KNaTlPO4 (I-4)

This crystal was built from Na2TlPO4 (I-42m; itself a constructed crystal) by replacing 50% of the Na by K in an ordered pattern.

Method
The geometry is from HSE06 (VASP, 520 eV cutoff) under symmetry constraints. Single-point runs followed with SCAN (GPAW). Values from r2SCAN (VASP) and the machine-learned potential SevenNet-l3i5 follow a separate relaxation.

Computing times, on virtual CPUs of a shared Intel Xeon server
Method | k-points | One run
HSE06 (VASP) | 4×4×4 | not given
r2SCAN (VASP) | 6×6×6 | not given
SCAN (GPAW) | 6×6×6 | 3.6 min on 6 CPUs
MS0 (VASP) | 6×6×6 | not given
MN12-SX (VASP) | 3×3×3 | not given
HSE06+BSE (VASP) | 6×6×6 | not given
SevenNet-l3i5 | n/a | under 1 s on 1 CPU
One run is the wall time to compute the 8-atom cell from scratch, at fixed geometry with those k-points, plus any analysis of its bands, orbitals and charges, which differs between methods. Semilocal runs correct the energies, forces and stresses of HSE06 (VASP) for a coarse k-mesh, and a single run's time leaves them out. The time of a method with +BSE in its name includes its semilocal bands and screening, but not the run whose gap it borrows.

A machine-learned potential finds that this structure, once disturbed, distorts and gains at least 23 meV per atom. Spin-orbit coupling is left out of the properties listed below, though the crystal holds Tl. The formation energy's elemental references include orthorhombic P.

Structure
The crystal is tetragonal (I-4). Its primitive cell in POSCAR format:
KNaTlPO4
1.0
-2.9647 2.9647 3.6994
2.9647 -2.9647 3.6994
2.9647 2.9647 -3.6994
O K Na P Tl
4 1 1 1 1
Direct
0.5017 0.5573 0.2976
0.4427 0.7403 0.9445
0.2597 0.2041 0.7024
0.7959 0.4983 0.0555
0.75 0.25 0.5
0.25 0.75 0.5
0.5 0.5 0
0 0 0

Properties
Band gap (eV): HSE06 gives 4.91, r2SCAN gives 4.12, SCAN gives 3.82
Formation energy (eV/atom): HSE06 gives −2.031, r2SCAN gives −2.143, SevenNet-l3i5 gives −1.950
Volume per atom (Å³): HSE06 gives 16.26, r2SCAN gives 15.86, SevenNet-l3i5 gives 16.73
Harmonic-mean electron mass (m_e): r2SCAN gives 0.823

In HSE06 the gap is direct; the valence edge is mainly O p; the conduction edge is mainly Tl p. Excitons were added by the Bethe-Salpeter equation (HSE06+BSE, in VASP), on PBEsol bands moved rigidly to the gap of HSE06. In tests, such excitons' binding energies lay up to 35% above those of published calculations. The ions are held still. In a polar crystal their screening weakens the real binding, at times severalfold if it is well under 1 eV. The equation's k-mesh and limited bands can put its refractive index 5% off, or 10% near the absorption edge. HSE06's gap is often 1 to 3 eV too narrow in a wide-gap crystal, and about 1 eV in a thin film, which puts the excitons too low by as much, and an index up to 15% too high. In HSE06+BSE, the lowest direct exciton's binding energy is 0.88 eV, the lowest bright exciton's energy is 4.03 eV and the mean refractive index at 589 nm is 1.99. The binding energy counts from the smallest direct gap, and that exciton is bright.

Stability
At 0 K, PBEsol in the program Quantum ESPRESSO finds it unstable, with imaginary vibration at the zone centre (down to 85i cm⁻¹).